Relaxed structures: W on AlGaSb2(110)

The contact is strained to fit the semiconductor's face, in one or more orientations, and the learned potential PET-MAD chose the terminations. DFT then relaxed each cell, with the semiconductor's middle held.

A periodic cell with two interfaces (Al21Ga18Sb42W65), relaxed in r2SCAN:
146
Lattice="0 6.1521 0 -13.0747 0 0 3.762 -1.3478 41.248" pbc="T T T"
Ga -8.716 0 1.09
Ga -4.358 0 1.09
Ga 0 0 1.09
Sb -10.896 1.532 1.09
Sb -6.537 1.532 1.09
Sb -2.179 1.532 1.09
Al -10.896 3.076 3.269
Al -6.537 3.076 3.269
Al -2.179 3.076 3.269
Sb -8.716 4.62 3.269
Sb -4.358 4.62 3.269
Sb 0 4.62 3.269
Ga -8.716 0 5.448
Ga -4.358 0 5.448
Ga 0 0 5.448
Sb -10.896 1.532 5.448
Sb -6.537 1.532 5.448
Sb -2.179 1.532 5.448
Al -6.535 3.1 7.621
Al -2.184 3.1 7.621
Sb -8.736 4.562 7.58
Sb 0.017 4.562 7.579
Al -10.897 3.018 7.67
Sb -4.359 4.656 7.659
Ga -8.666 0.03 9.638
Ga -0.053 0.029 9.639
Ga -4.36 0.254 9.706
Sb -10.898 1.507 9.874
Sb -6.659 1.705 9.88
Sb -2.06 1.704 9.88
Sb -7.729 5.135 12.237
Sb -0.995 5.137 12.238
Sb -10.899 5.052 12.282
Sb -4.357 5.198 12.29
Sb -4.36 2.122 12.397
Al -10.9 2.058 12.575
Al -7.638 2.07 12.58
Al -1.084 2.07 12.582
W -9.263 0.5 14.112
W -6.004 0.495 14.119
W -2.718 0.497 14.122
W 0.538 0.5 14.116
W -9.252 3.603 14.122
W 0.527 3.604 14.125
W -5.995 3.675 14.117
W -2.724 3.675 14.117
W -10.899 2.055 15.606
W -7.624 2.066 15.6
W -4.359 2.079 15.59
W -1.101 2.067 15.604
W -10.9 5.133 15.623
W -7.637 5.143 15.639
W -1.088 5.144 15.642
W -4.36 5.153 15.658
W -9.265 0.524 17.231
W -5.996 0.533 17.237
W -2.726 0.535 17.239
W 0.54 0.525 17.237
W -9.266 3.603 17.236
W -5.993 3.607 17.235
W -2.726 3.608 17.242
W 0.539 3.604 17.238
W -10.899 2.065 18.78
W -7.63 2.067 18.78
W -4.36 2.071 18.782
W -1.094 2.068 18.787
W -10.901 5.14 18.789
W -7.628 5.142 18.79
W -4.36 5.146 18.796
W -1.094 5.144 18.794
W -9.265 0.524 20.378
W -5.995 0.529 20.398
W -2.727 0.532 20.407
W 0.54 0.529 20.4
W -9.265 3.602 20.395
W -5.989 3.607 20.397
W -2.727 3.609 20.414
W 0.536 3.606 20.399
W -10.899 2.061 21.944
W -7.63 2.061 21.942
W -4.362 2.07 21.951
W -1.092 2.07 21.954
W -10.899 5.142 21.957
W -7.63 5.142 21.955
W -4.365 5.145 21.964
W -1.088 5.145 21.964
W -9.265 0.52 23.527
W -9.263 3.597 23.539
W -6.024 0.527 23.573
W -2.728 0.533 23.58
W 0.568 0.526 23.575
W -5.995 3.605 23.553
W -2.727 3.602 23.593
W 0.543 3.605 23.557
W -7.691 2.071 25.066
W -4.414 2.085 25.067
W -1.043 2.086 25.069
W 2.238 2.069 25.065
W -7.68 5.099 25.133
W 2.226 5.101 25.134
W -4.377 5.151 25.08
W -1.078 5.153 25.08
W -9.254 0.537 26.624
Al -6.054 0.554 26.563
Al -2.729 0.574 26.58
Al 0.597 0.558 26.569
Sb -5.928 3.633 26.913
Sb -2.727 3.578 26.887
Sb 0.467 3.635 26.92
Sb -9.271 3.525 27.017
Sb -7.154 0.385 29.14
Sb 1.623 0.378 29.158
Sb -2.759 0.187 29.255
Ga -0.507 4.846 29.333
Ga -9.302 4.936 29.327
Ga -5.017 4.851 29.329
Al -7.136 1.791 31.419
Al -2.768 1.752 31.397
Al 1.603 1.791 31.427
Sb -4.954 3.285 31.46
Sb -0.581 3.28 31.463
Sb -9.303 3.35 31.46
Sb -7.134 0.211 33.592
Sb -2.772 0.214 33.597
Sb 1.594 0.21 33.596
Ga -4.949 4.83 33.631
Ga -0.593 4.83 33.63
Ga -9.307 4.838 33.654
Al -7.134 1.728 35.8
Al -2.775 1.728 35.8
Al 1.583 1.728 35.8
Sb -9.313 3.272 35.8
Sb -4.954 3.272 35.8
Sb -0.596 3.272 35.8
Sb -7.134 0.184 37.979
Sb -2.775 0.184 37.979
Sb 1.583 0.184 37.979
Ga -9.313 4.804 37.979
Ga -4.954 4.804 37.979
Ga -0.596 4.804 37.979
Al -7.134 1.728 40.158
Al -2.775 1.728 40.158
Al 1.583 1.728 40.158
Sb -9.313 3.272 40.158
Sb -4.954 3.272 40.158
Sb -0.596 3.272 40.158
